Relaxed crystal structures

Cs2ZnZrSe4 (Fddd), relaxed in r2SCAN+rVV10:
{"group": "Fddd", "origin": 2, "cell": {"a": 6.087, "b": 14.388, "c": 25.692}, "sites": [["Cs", "16g", 0.125, 0.125, 0.4469], ["Zn", "8a", 0.125, 0.125, 0.125], ["Zr", "8b", 0.125, 0.125, 0.625], ["Se", "32h", 0.1199, 0.2765, 0.3207]]}

Zn7BeSe8 (F-43m), relaxed in r2SCAN+rVV10:
{"group": "F-43m", "cell": {"a": 11.168}, "sites": [["Be", "4a", 0, 0, 0], ["Zn", "4b", 0.5, 0.5, 0.5], ["Zn", "24g", 0.0011, 0.25, 0.25], ["Se", "16e", 0.1186, 0.1186, 0.1186], ["Se", "16e", 0.625, 0.625, 0.625]]}

CdZnS2 (Pna21), relaxed in r2SCAN+rVV10:
{"group": "Pna2_1", "cell": {"a": 6.829, "b": 7.951, "c": 6.479}, "sites": [["Zn", "4a", 0.0781, 0.1257, 0], ["Cd", "4a", 0.4124, 0.1232, 0.5], ["S", "4a", 0.4034, 0.1386, 0.8907], ["S", "4a", 0.0677, 0.1119, 0.3591]]}

Cd4Zn4SeS7 (P1), relaxed in r2SCAN+rVV10:
{"group": "P1", "cell": {"a": 6.884, "b": 7.991, "c": 6.508, "alpha": 89.88, "beta": 90.1, "gamma": 89.84}, "sites": [["Zn", "1a", 0.078, 0.126, 0], ["Zn", "1a", 0.9347, 0.8738, 0.4981], ["Zn", "1a", 0.5969, 0.3844, -0.0005], ["Zn", "1a", 0.4349, 0.6272, 0.4971], ["Cd", "1a", 0.4254, 0.1235, 0.4802], ["Cd", "1a", 0.6054, 0.8713, -0.0018], ["Cd", "1a", 0.9258, 0.3784, 0.4994], ["Cd", "1a", 0.1043, 0.6249, 0.0002], ["Se", "1a", 0.4153, 0.1403, 0.8847], ["S", "1a", 0.6116, 0.8599, 0.3874], ["S", "1a", 0.9172, 0.3668, 0.889], ["S", "1a", 0.1106, 0.6391, 0.3896], ["S", "1a", 0.076, 0.1126, 0.3574], ["S", "1a", 0.9454, 0.8865, 0.8563], ["S", "1a", 0.5833, 0.3917, 0.3568], ["S", "1a", 0.4439, 0.6143, 0.8552]]}

CdZnS2 (Cmmm), relaxed in r2SCAN+rVV10:
{"group": "Cmmm", "cell": {"a": 9.332, "b": 10.011, "c": 3.969}, "sites": [["Zn", "4g", 0.172, 0, 0], ["Cd", "4j", 0, 0.3217, 0.5], ["S", "4i", 0, 0.1727, 0], ["S", "4h", 0.3021, 0, 0.5]]}

CdZnS2 (P2/m), relaxed in r2SCAN+rVV10:
{"group": "P2/m", "cell": {"a": 6.569, "b": 3.961, "c": 6.961, "beta": 94.14}, "sites": [["Zn", "2m", 0.1412, 0, 0.1981], ["S", "2m", 0.7862, 0, 0.1324], ["S", "2n", 0.2628, 0.5, 0.3394], ["Cd", "2n", 0.6446, 0.5, 0.2924]]}

CdZnS2 (Pmc21), relaxed in r2SCAN+rVV10:
{"group": "Pmc2_1", "cell": {"a": 3.926, "b": 6.909, "c": 6.493}, "sites": [["Zn", "2a", 0, 0.3373, 0], ["Cd", "2b", 0.5, 0.8278, 0.0043], ["S", "2a", 0, 0.3539, 0.3584], ["S", "2b", 0.5, 0.8207, 0.3939]]}

CdZnS2 (Pmn21), relaxed in r2SCAN+rVV10:
{"group": "Pmn2_1", "cell": {"a": 3.936, "b": 6.954, "c": 6.429}, "sites": [["Zn", "2a", 0, 0.0779, 0], ["Cd", "2a", 0, 0.4048, 0.497], ["S", "2a", 0, 0.0628, 0.3649], ["S", "2a", 0, 0.395, 0.889]]}
